Relaxed structures from a DFT study of interstitial H in amorphous Ga-Zn oxide (Ga:Zn = 1:5)

They can include metastable forms and reference structures, such as a clean host or a free molecule. Learned potentials proposed many of the starting structures, and made any amorphous part.

A periodic cell (Ga12HO78Zn60, charge -1), relaxed in HSE06:
151
Lattice="12.2873 0 0 0 12.2873 0 0 0 12.2873" pbc="T T T"
Zn 11.437 5.799 0.05
Zn 8.279 0.581 0.155
O 7.234 8.553 0.152
O 9.833 6.992 0.331
Zn 11.483 0.636 0.385
O 1.017 6.259 0.448
Zn 2.338 11.989 0.393
O 4.957 10.892 0.513
Zn 3.754 9.538 0.724
O 3.66 1.1 0.915
O 8.73 2.317 0.943
O 4.205 6.033 1.045
O 1.781 3.403 1.116
Zn 8.782 5.484 1.06
O 12.275 8.855 1.11
Zn 2.456 5.193 1.306
O 10.68 4.561 1.377
Zn 9.218 10.236 1.395
O 7.696 11.487 1.439
O 10.651 11.489 1.41
Zn 5.57 4.733 1.74
Zn 1.382 7.625 1.775
Zn 10.715 7.889 1.81
Zn 4.736 12.11 1.95
Zn 12.285 3.343 2.001
O 7.206 5.914 2.005
Zn 7.284 7.944 2.04
O 2.97 8.583 2.073
Zn 12.171 10.494 2.12
O 1.651 11.36 2.126
O 11.848 1.487 2.179
Zn 2.953 2.322 2.246
O 9.098 8.717 2.621
Zn 4.261 7.178 2.716
O 5.643 8.537 2.791
Zn 8.571 2.595 2.914
O 4.365 3.512 2.947
Zn 10.452 0.269 3.087
O 5.921 0.889 3.067
O 2.402 6.162 3.125
Ga 7.366 12.019 3.24
Zn 0.854 0.418 3.346
O 11.264 6.779 3.299
Zn 2.46 10.009 3.33
Zn 10.734 4.952 3.424
O 7.024 3.572 3.596
O 0.381 4.285 3.648
O 4.082 11.095 3.606
O 8.758 0.785 3.673
O 2.313 1.535 3.949
Ga 5.615 2.494 3.916
O 11.77 11.349 3.868
O 10.003 3.332 4.002
Zn 7.05 5.507 4.007
Zn 0.726 6.206 4.126
Ga 5.301 9.738 4.103
Zn 3.537 4.892 4.152
O 5.115 6.008 4.318
Zn 9.65 7.887 4.346
O 6.917 10.608 4.327
O 1.382 9.027 4.546
Zn 1.203 2.998 4.81
O 8.437 6.482 4.813
Zn 3.507 0.263 4.89
Zn 0.275 10.351 5.343
H 10.914 8.197 5.404
O 4.58 8.87 5.549
O 4.909 1.984 5.586
Ga 10.388 2.595 5.593
O 2.686 4.047 5.678
O 0.665 6.478 6.04
Zn 4.891 6.991 5.984
O 1.028 12.188 6.021
O 12.125 2.696 6.131
Zn 2.073 8.161 6.125
Zn 7.467 10.343 6.179
O 10.171 0.81 6.255
O 8.782 8.945 6.442
Zn 11.182 6.936 6.526
O 4.086 11.614 6.506
O 8.811 2.973 6.569
Zn 8.147 7.002 6.643
O 7.342 12.27 6.598
Ga 3.779 2.958 6.717
Ga 11.73 0.127 6.929
Zn 5.549 0.489 6.964
Zn 1.851 5.315 7.023
O 11.453 10.579 6.96
Ga 8.557 1.18 7.139
O 3.179 6.801 7.096
O 6.338 6.72 7.273
Zn 4.467 9.797 7.273
Zn 2.292 11.581 7.339
O 9.733 5.928 7.494
Ga 10.095 9.53 7.544
O 1.976 9.595 7.466
O 2.679 1.782 7.586
Zn 0.832 2.426 7.784
O 6.444 9.662 7.79
Ga 9.12 4.194 7.94
O 4.398 4.024 8.047
O 11.204 8.169 8.157
Zn 5.908 5.101 8.321
O 12.007 0.915 8.62
O 1.262 4.197 8.554
Zn 0.484 9.238 8.631
O 5.41 0.922 8.84
O 10.465 3.382 8.849
Zn 6.025 7.931 8.841
O 7.591 4.376 8.852
O 9.403 10.524 8.929
O 8.439 1.23 8.968
Zn 3.146 7.337 8.972
O 4.298 8.893 9.091
Zn 7.503 10.435 9.071
Zn 3.54 1.143 9.269
Zn 10.374 6.809 9.271
O 2.517 11.763 9.293
Zn 3.049 4.088 9.471
Zn 10.322 1.64 9.648
Zn 11.943 4.202 9.716
Ga 6.877 0.784 9.886
O 8.657 7.402 9.934
Zn 3.012 9.995 9.975
Zn 0.739 12.16 9.967
O 5.913 6.351 10.055
O 1.538 8.302 10.052
O 12.009 10.469 10.217
Zn 7.753 5.674 10.284
O 3.077 5.851 10.305
O 11.718 6 10.401
Ga 10.221 10.917 10.537
O 3.106 2.51 10.639
O 7.258 11.388 10.653
Zn 1.321 6.534 10.822
O 10.047 0.391 11.189
O 11.794 3.028 11.318
O 6.594 1.539 11.524
Zn 4.738 5.775 11.469
O 8.629 4.567 11.625
Ga 8.788 8.147 11.583
Zn 0.652 9.375 11.603
O 0.893 0.604 11.745
Zn 1.405 2.495 11.7
O 9.659 9.732 11.787
O 2.404 10.231 11.793
Zn 4.632 2.222 11.918
Zn 7.294 3.264 12.012
Zn 10.124 3.268 12.234
O 5.497 3.955 12.219
Zn 6.665 10.394 12.251

A periodic cell (Ga12HO78Zn60, charge -1), relaxed in r2SCAN:
151
Lattice="12.2873 0 0 0 12.2873 0 0 0 12.2873" pbc="T T T"
Zn 10.111 3.25 0.028
O 7.069 8.538 0.013
Zn 8.222 0.587 0.185
O 9.78 6.942 0.191
Zn 2.3 12.044 0.338
O 0.958 6.253 0.401
Zn 11.463 0.617 0.456
O 4.934 10.906 0.596
Zn 3.712 9.562 0.723
O 3.618 1.123 0.921
O 8.711 2.303 0.951
O 4.144 6.041 1.013
Zn 8.739 5.488 1.073
O 12.268 8.867 1.098
O 1.661 3.439 1.257
Zn 2.401 5.2 1.271
Zn 9.196 10.232 1.379
O 7.664 11.454 1.422
O 10.549 4.617 1.507
O 10.656 11.442 1.469
Zn 10.72 7.816 1.628
Zn 5.476 4.691 1.67
Zn 1.333 7.587 1.761
O 7.087 5.909 1.91
Zn 7.076 7.93 1.865
O 2.916 8.569 2.041
Zn 4.623 12.104 2.026
O 1.642 11.375 2.087
O 11.801 1.507 2.195
Zn 12.134 3.416 2.184
Zn 12.176 10.452 2.19
Zn 2.901 2.336 2.258
O 8.95 8.599 2.378
Zn 4.199 7.179 2.71
Zn 8.557 2.517 2.919
O 4.335 3.515 2.936
O 5.582 8.537 2.856
O 5.885 0.83 3.08
O 2.325 6.159 3.127
Zn 10.446 0.24 3.152
Ga 7.325 11.954 3.238
Zn 0.857 0.462 3.27
O 11.193 6.872 3.295
Zn 2.442 10.006 3.297
O 6.989 3.46 3.525
Zn 10.448 4.995 3.605
O 8.727 0.703 3.691
O 4.028 11.085 3.701
Ga 5.553 2.437 3.913
O 0.195 4.352 3.853
Zn 6.927 5.375 3.876
Zn 9.385 7.574 3.905
O 11.825 11.381 3.927
O 2.27 1.579 3.959
O 10.076 3.128 3.954
Zn 3.481 4.891 4.135
Zn 0.631 6.267 4.146
Ga 5.294 9.75 4.195
O 5.094 5.986 4.292
O 6.958 10.559 4.403
O 8.673 5.825 4.502
O 1.392 9.036 4.557
Zn 1.164 3.015 4.835
Zn 3.219 0.164 5.041
Zn 0.389 10.401 5.406
O 4.885 2.052 5.618
Ga 10.378 2.467 5.58
O 4.539 8.828 5.605
O 2.616 4.102 5.684
O 9.555 7.883 5.775
Zn 4.946 6.943 5.993
H 9.31 8.811 6.033
O 1.324 12.148 5.983
O 0.582 6.616 6.06
Zn 2.261 8.261 6.097
O 12.164 2.349 6.154
Zn 7.896 10.516 6.164
O 10.177 0.711 6.307
Zn 8.274 6.393 6.386
O 7.302 0.054 6.609
O 8.876 2.954 6.612
O 4.162 11.569 6.573
Ga 3.74 3.022 6.722
Zn 11.166 7.056 6.667
Ga 11.959 0.35 6.838
Zn 5.516 0.59 6.941
Zn 1.807 5.433 6.998
O 6.506 6.568 7.125
O 3.223 6.805 7.065
O 11.715 10.77 7.084
Ga 8.573 1.163 7.19
Zn 4.774 9.823 7.295
Ga 10.045 10.056 7.404
Zn 2.394 11.434 7.454
O 2.658 1.851 7.619
O 9.797 5.795 7.567
O 1.997 9.523 7.557
O 6.738 9.502 7.668
Zn 0.848 2.534 7.922
O 4.357 4.093 8.052
Ga 9.178 4.087 8.063
O 10.987 8.445 8.097
Zn 5.944 5.038 8.295
O 1.228 4.328 8.537
O 12.092 0.973 8.647
Zn 0.391 9.3 8.613
O 5.379 1.042 8.831
Zn 6.294 7.856 8.783
O 10.543 3.288 8.948
O 7.604 4.305 8.896
Zn 3.229 7.416 8.929
O 8.411 1.293 9.015
Zn 7.579 10.417 9.039
O 9.458 10.823 8.991
O 4.47 8.924 9.065
Zn 10.271 7.012 9.228
Zn 3.515 1.218 9.293
O 2.571 11.79 9.362
Zn 3.025 4.175 9.485
Zn 10.311 1.523 9.637
Zn 11.904 4.371 9.696
Ga 6.828 0.793 9.883
O 8.484 7.464 9.851
Zn 3.07 9.962 9.942
O 5.902 6.303 9.971
O 1.547 8.383 10.024
Zn 0.776 12.19 9.987
Zn 7.744 5.646 10.299
O 3.05 5.95 10.282
O 11.653 6.186 10.307
O 12.034 10.525 10.304
Ga 10.26 10.95 10.622
O 7.136 11.364 10.582
O 3.023 2.598 10.664
Zn 1.272 6.627 10.78
O 10.045 0.436 11.277
Zn 4.71 5.812 11.421
O 11.843 3.522 11.512
Ga 8.687 8.143 11.545
O 6.558 1.516 11.554
O 8.61 4.543 11.626
Zn 0.693 9.386 11.612
O 0.834 0.737 11.748
Zn 1.334 2.638 11.772
O 9.572 9.729 11.773
O 2.422 10.288 11.762
Zn 4.578 2.229 11.912
Zn 7.262 3.259 11.97
O 5.452 3.965 12.139
Zn 11.424 5.611 12.249
Zn 6.595 10.421 12.199

A periodic cell (Ga12HO78Zn60, charge -1), relaxed in HSE06:
151
Lattice="12.2873 0 0 0 12.2873 0 0 0 12.2873" pbc="T T T"
Zn 10.094 3.275 0.026
O 7.084 8.549 0.021
Zn 8.216 0.599 0.182
O 9.79 6.95 0.195
Zn 2.306 12.04 0.336
Zn 11.466 0.611 0.45
O 0.961 6.26 0.404
O 4.941 10.885 0.63
Zn 3.705 9.551 0.704
O 3.624 1.12 0.923
O 8.702 2.31 0.949
O 4.143 6.038 1.016
Zn 8.739 5.503 1.06
O 12.277 8.866 1.107
O 1.672 3.437 1.258
Zn 2.394 5.206 1.279
Zn 9.186 10.237 1.372
O 7.666 11.466 1.42
O 10.546 4.62 1.508
O 10.659 11.434 1.461
Zn 10.724 7.822 1.634
Zn 5.473 4.696 1.673
Zn 1.336 7.586 1.775
O 7.09 5.915 1.913
Zn 7.083 7.939 1.871
O 2.924 8.566 2.039
Zn 4.623 12.103 2.035
O 1.647 11.366 2.085
O 11.797 1.508 2.186
Zn 12.139 3.416 2.171
Zn 12.178 10.459 2.186
Zn 2.909 2.335 2.259
O 8.965 8.605 2.385
Zn 4.205 7.179 2.705
Zn 8.553 2.512 2.925
O 4.333 3.514 2.943
O 5.591 8.53 2.872
Zn 10.446 0.24 3.133
O 5.882 0.832 3.092
O 2.308 6.16 3.128
Zn 0.853 0.461 3.249
Ga 7.322 11.959 3.235
O 11.196 6.864 3.294
Zn 2.454 9.996 3.294
O 6.982 3.462 3.514
Zn 10.446 4.985 3.6
O 8.728 0.695 3.68
O 4.03 11.08 3.71
Ga 5.554 2.441 3.914
O 0.189 4.33 3.851
Zn 6.931 5.375 3.87
Zn 9.403 7.57 3.91
O 11.821 11.388 3.919
O 2.266 1.569 3.953
O 10.066 3.124 3.966
Zn 3.479 4.897 4.13
Zn 0.62 6.237 4.161
Ga 5.299 9.75 4.195
O 5.09 5.986 4.29
O 6.958 10.563 4.391
O 8.669 5.834 4.509
O 1.403 9.055 4.575
Zn 1.166 3.004 4.84
Zn 3.205 0.149 5.042
Zn 0.374 10.414 5.395
O 4.903 2.083 5.623
Ga 10.378 2.464 5.584
O 4.552 8.836 5.608
O 2.615 4.102 5.678
O 9.557 7.891 5.778
Zn 4.944 6.949 5.988
H 9.313 8.81 6.032
O 1.314 12.152 5.988
O 0.568 6.604 6.065
Zn 2.262 8.279 6.117
O 12.157 2.342 6.152
Zn 7.889 10.524 6.159
O 10.174 0.713 6.31
Zn 8.279 6.399 6.39
O 7.297 0.064 6.6
O 8.886 2.952 6.619
O 4.159 11.577 6.581
Ga 3.744 3.034 6.715
Zn 11.159 7.054 6.679
Ga 11.95 0.344 6.84
Zn 5.512 0.605 6.934
Zn 1.804 5.432 6.994
O 6.503 6.566 7.12
O 3.215 6.809 7.065
O 11.713 10.769 7.081
Ga 8.568 1.163 7.18
Zn 4.787 9.83 7.296
Ga 10.05 10.054 7.413
Zn 2.389 11.435 7.45
O 2.666 1.863 7.606
O 9.793 5.79 7.575
O 1.999 9.527 7.589
O 6.742 9.505 7.681
Zn 0.853 2.528 7.905
O 4.356 4.101 8.043
Ga 9.18 4.083 8.067
O 10.99 8.442 8.104
Zn 5.948 5.038 8.294
O 1.221 4.318 8.535
O 12.091 0.971 8.64
Zn 0.386 9.296 8.63
O 5.382 1.051 8.825
Zn 6.277 7.853 8.773
O 7.606 4.305 8.889
Zn 3.235 7.406 8.933
O 8.407 1.277 9.002
O 10.529 3.286 8.963
Zn 7.602 10.423 9.038
O 9.475 10.821 9
O 4.466 8.917 9.063
Zn 10.275 7.01 9.236
Zn 3.515 1.218 9.276
O 2.562 11.799 9.356
Zn 3.02 4.165 9.471
Zn 10.305 1.507 9.616
Zn 11.901 4.358 9.703
Ga 6.825 0.794 9.873
O 8.5 7.459 9.872
Zn 3.045 9.96 9.91
O 5.9 6.302 9.971
O 1.542 8.376 10.037
Zn 0.773 12.192 9.988
Zn 7.743 5.648 10.286
O 3.05 5.937 10.28
O 11.659 6.174 10.307
O 12.036 10.528 10.315
Ga 10.265 10.951 10.63
O 7.114 11.367 10.567
O 3.028 2.592 10.658
Zn 1.275 6.617 10.782
O 10.048 0.435 11.272
Zn 4.707 5.799 11.42
O 6.562 1.52 11.539
O 11.843 3.518 11.523
O 8.597 4.55 11.627
Ga 8.695 8.146 11.556
Zn 0.703 9.39 11.619
O 0.839 0.733 11.75
O 2.433 10.289 11.748
Zn 1.339 2.63 11.778
O 9.57 9.732 11.771
Zn 4.579 2.227 11.908
Zn 7.256 3.259 11.982
O 5.45 3.961 12.151
Zn 11.434 5.609 12.249
Zn 6.59 10.431 12.193

A periodic cell (Ga12HO78Zn60, charge -1), relaxed in r2SCAN:
151
Lattice="12.2873 0 0 0 12.2873 0 0 0 12.2873" pbc="T T T"
Zn 10.152 3.3 0.034
Zn 11.465 5.681 0.008
O 7.154 8.545 0.068
Zn 8.341 0.59 0.165
O 9.832 6.988 0.27
Zn 2.266 12.078 0.307
Zn 11.444 0.635 0.374
O 1.02 6.268 0.44
O 4.973 10.933 0.499
Zn 3.75 9.603 0.707
O 3.607 1.131 0.885
O 8.778 2.312 0.987
Zn 8.75 5.517 1.046
O 4.22 6.036 1.005
O 12.228 8.863 1.114
O 1.719 3.456 1.237
Zn 2.477 5.209 1.284
Zn 9.219 10.218 1.309
O 7.688 11.457 1.347
O 10.615 11.51 1.414
O 10.576 4.689 1.538
Zn 5.565 4.713 1.747
Zn 1.381 7.657 1.715
Zn 10.681 7.822 1.8
Zn 4.657 12.131 1.944
O 7.166 5.956 1.983
Zn 7.182 7.98 1.95
O 2.955 8.617 2.029
O 1.581 11.412 2.031
O 11.752 1.577 2.124
Zn 12.182 3.466 2.115
Zn 12.115 10.494 2.142
Zn 2.934 2.344 2.256
O 9.015 8.715 2.533
Zn 4.238 7.189 2.68
O 5.588 8.573 2.799
O 4.349 3.53 2.933
O 5.917 0.89 2.98
Zn 8.584 2.578 2.993
Zn 10.425 0.317 3.11
O 2.386 6.186 3.115
Ga 7.332 11.981 3.135
Zn 0.811 0.512 3.212
Zn 2.385 10.071 3.241
O 6.98 3.564 3.53
O 11.13 6.979 3.535
Zn 10.502 5.092 3.626
O 3.981 11.159 3.624
O 8.701 0.728 3.674
O 0.211 4.41 3.79
O 2.207 1.606 3.911
Ga 5.583 2.458 3.902
O 11.796 11.435 3.864
Zn 7.029 5.494 3.97
O 9.944 3.34 4.128
Zn 3.52 4.9 4.139
Zn 0.691 6.321 4.086
Ga 5.193 9.794 4.096
O 5.113 6.019 4.277
Zn 9.467 7.953 4.28
O 6.858 10.611 4.298
O 1.389 9.043 4.502
O 8.583 6.278 4.748
Zn 1.126 3.044 4.79
Zn 3.288 0.268 5.01
Zn 0.408 10.436 5.333
O 4.676 1.894 5.452
O 4.493 8.871 5.542
O 2.633 4.076 5.663
Ga 10.306 2.873 5.856
O 0.752 6.593 6.012
Zn 4.952 6.997 5.956
Zn 7.537 10.012 6.007
O 1.253 12.175 5.973
O 12.164 2.369 6.119
Zn 2.278 8.293 6.063
O 9.127 8.812 6.087
O 10.047 1 6.295
O 7.178 2.058 6.483
Zn 8.253 6.763 6.602
O 4.211 11.597 6.57
Ga 11.826 0.403 6.704
Ga 3.724 2.934 6.671
Zn 11.411 6.708 6.789
O 11.426 10.826 6.754
Zn 5.66 0.579 6.907
Zn 1.958 5.402 7.004
O 7.37 11.686 7.014
Ga 8.449 0.854 7.138
H 7.116 2.78 7.129
O 6.427 6.568 7.139
O 3.263 6.857 7.096
Zn 4.69 9.814 7.295
Ga 10.219 9.638 7.373
Zn 2.399 11.556 7.413
O 1.969 9.621 7.459
O 2.66 1.801 7.634
O 9.853 6.01 7.564
O 6.628 9.249 7.636
Ga 9.421 4.113 7.726
Zn 0.854 2.504 7.862
O 4.395 4.015 7.98
O 11.285 8.267 8.052
Zn 5.985 4.973 8.2
O 1.26 4.3 8.519
O 7.768 4.313 8.512
O 12.013 0.963 8.558
Zn 0.559 9.255 8.675
O 5.417 0.998 8.826
Zn 6.188 7.766 8.839
O 9.423 10.444 8.815
Zn 7.465 10.525 8.759
O 8.443 1.191 8.953
Zn 3.25 7.4 8.973
O 10.451 3.437 9.117
O 4.434 8.944 9.108
Zn 3.566 1.185 9.299
Zn 10.392 7.004 9.316
Zn 3.079 4.134 9.446
O 2.546 11.793 9.356
Zn 10.276 1.59 9.556
Zn 11.979 4.34 9.75
Ga 6.87 0.751 9.881
O 8.597 7.344 9.884
Zn 0.72 12.206 9.907
O 6.001 6.153 9.954
Zn 3.103 10.018 10.004
Zn 7.894 5.472 10.105
O 1.637 8.36 10.074
O 12.017 10.487 10.194
O 3.132 5.896 10.284
O 11.768 6.182 10.358
Ga 10.19 10.886 10.44
O 7.178 11.286 10.459
O 3.089 2.587 10.655
Zn 1.379 6.592 10.83
O 10.038 0.367 11.145
Zn 4.811 5.731 11.432
O 6.638 1.484 11.55
Ga 8.728 8.115 11.535
O 11.909 3.545 11.576
O 8.632 4.527 11.616
Zn 0.647 9.416 11.615
O 0.815 0.754 11.671
O 9.62 9.712 11.707
Zn 1.396 2.635 11.765
O 2.382 10.303 11.788
Zn 4.634 2.219 11.917
Zn 7.318 3.221 12.076
Zn 6.641 10.412 12.109
O 5.521 3.925 12.221

A periodic cell (Ga12HO78Zn60, charge -1), relaxed in HSE06:
151
Lattice="12.2873 0 0 0 12.2873 0 0 0 12.2873" pbc="T T T"
Zn 10.136 3.319 0.02
Zn 11.471 5.694 0.001
O 7.171 8.555 0.073
Zn 8.336 0.604 0.17
O 9.84 6.994 0.281
Zn 2.277 12.065 0.307
Zn 11.454 0.621 0.367
O 1.024 6.276 0.436
O 4.982 10.914 0.527
Zn 3.75 9.587 0.694
O 3.618 1.122 0.884
O 8.772 2.322 0.989
Zn 8.75 5.525 1.033
O 4.22 6.038 1.009
O 12.239 8.853 1.13
O 1.747 3.451 1.215
Zn 2.471 5.217 1.282
Zn 9.215 10.223 1.302
O 7.695 11.468 1.352
O 10.626 11.497 1.408
O 10.586 4.685 1.519
Zn 5.56 4.717 1.746
Zn 1.392 7.652 1.732
Zn 10.685 7.824 1.818
O 7.17 5.952 1.984
Zn 7.189 7.98 1.95
O 2.967 8.614 2.033
O 1.592 11.395 2.03
Zn 4.665 12.129 1.951
O 11.761 1.569 2.11
Zn 12.209 3.452 2.066
Zn 12.123 10.493 2.144
Zn 2.945 2.34 2.25
O 9.028 8.722 2.534
Zn 4.245 7.192 2.682
O 5.602 8.569 2.813
O 4.349 3.529 2.937
O 5.921 0.89 2.992
Zn 8.575 2.578 3.006
Zn 10.432 0.316 3.091
O 2.358 6.19 3.107
Ga 7.336 11.986 3.138
Zn 0.817 0.502 3.193
Zn 2.406 10.062 3.247
O 6.972 3.564 3.54
O 11.115 6.951 3.545
Zn 10.548 5.051 3.582
O 3.994 11.154 3.632
O 8.71 0.724 3.663
O 0.228 4.371 3.758
O 2.214 1.592 3.9
Ga 5.581 2.46 3.901
O 11.798 11.442 3.859
Zn 7.011 5.495 3.97
O 9.931 3.349 4.143
Zn 3.505 4.902 4.124
Zn 0.677 6.278 4.103
Ga 5.207 9.794 4.096
O 5.088 6.023 4.275
Zn 9.446 7.943 4.281
O 6.864 10.617 4.296
O 1.39 9.065 4.517
Zn 1.13 3.018 4.79
O 8.509 6.329 4.78
Zn 3.308 0.271 5.01
Zn 0.398 10.46 5.328
O 4.683 1.906 5.453
O 4.508 8.878 5.541
O 2.629 4.073 5.654
Ga 10.305 2.874 5.862
O 0.726 6.57 6.015
Zn 4.936 7 5.957
Zn 7.549 10.027 6.008
O 1.244 12.186 5.983
O 12.158 2.368 6.117
Zn 2.261 8.302 6.074
O 9.141 8.84 6.087
O 10.046 1.005 6.306
O 7.183 2.077 6.5
Zn 8.224 6.771 6.63
O 4.213 11.604 6.579
Ga 11.821 0.405 6.712
Ga 3.726 2.944 6.662
Zn 11.386 6.728 6.785
O 11.428 10.833 6.765
Zn 5.663 0.586 6.917
Zn 1.946 5.394 6.997
O 7.375 11.701 7.011
Ga 8.446 0.868 7.139
H 7.134 2.795 7.145
O 3.239 6.859 7.091
O 6.394 6.582 7.162
Zn 4.71 9.816 7.287
Ga 10.222 9.649 7.376
Zn 2.396 11.543 7.402
O 1.967 9.614 7.485
O 2.667 1.813 7.621
O 9.838 6.012 7.569
O 6.64 9.261 7.643
Ga 9.415 4.117 7.737
Zn 0.861 2.499 7.846
O 4.388 4.023 7.968
O 11.276 8.272 8.052
Zn 5.974 4.984 8.216
O 1.251 4.291 8.52
O 7.758 4.317 8.504
O 12.014 0.966 8.559
Zn 0.546 9.252 8.689
O 5.422 1.006 8.831
Zn 6.162 7.776 8.843
O 9.438 10.449 8.822
Zn 7.487 10.54 8.752
O 8.442 1.183 8.954
Zn 3.235 7.402 8.966
O 10.432 3.443 9.132
O 4.43 8.936 9.102
Zn 3.565 1.182 9.277
Zn 10.395 7 9.314
O 2.541 11.796 9.345
Zn 3.072 4.127 9.433
Zn 10.276 1.586 9.541
Zn 11.97 4.327 9.757
Ga 6.871 0.752 9.88
O 8.613 7.338 9.906
Zn 0.72 12.203 9.906
O 6 6.159 9.965
Zn 3.088 10.017 9.977
Zn 7.888 5.477 10.098
O 1.63 8.353 10.078
O 12.018 10.486 10.207
O 3.131 5.888 10.277
O 11.771 6.171 10.354
Ga 10.196 10.889 10.447
O 7.161 11.289 10.451
O 3.097 2.579 10.643
Zn 1.381 6.583 10.827
O 10.043 0.366 11.143
Zn 4.804 5.724 11.433
O 6.643 1.488 11.541
Ga 8.738 8.117 11.545
O 11.911 3.52 11.578
O 8.617 4.531 11.615
Zn 0.657 9.414 11.623
O 0.828 0.738 11.672
O 9.622 9.714 11.703
Zn 1.406 2.617 11.756
O 2.398 10.292 11.777
Zn 4.634 2.216 11.91
Zn 7.311 3.221 12.085
Zn 6.643 10.42 12.108
O 5.516 3.922 12.229
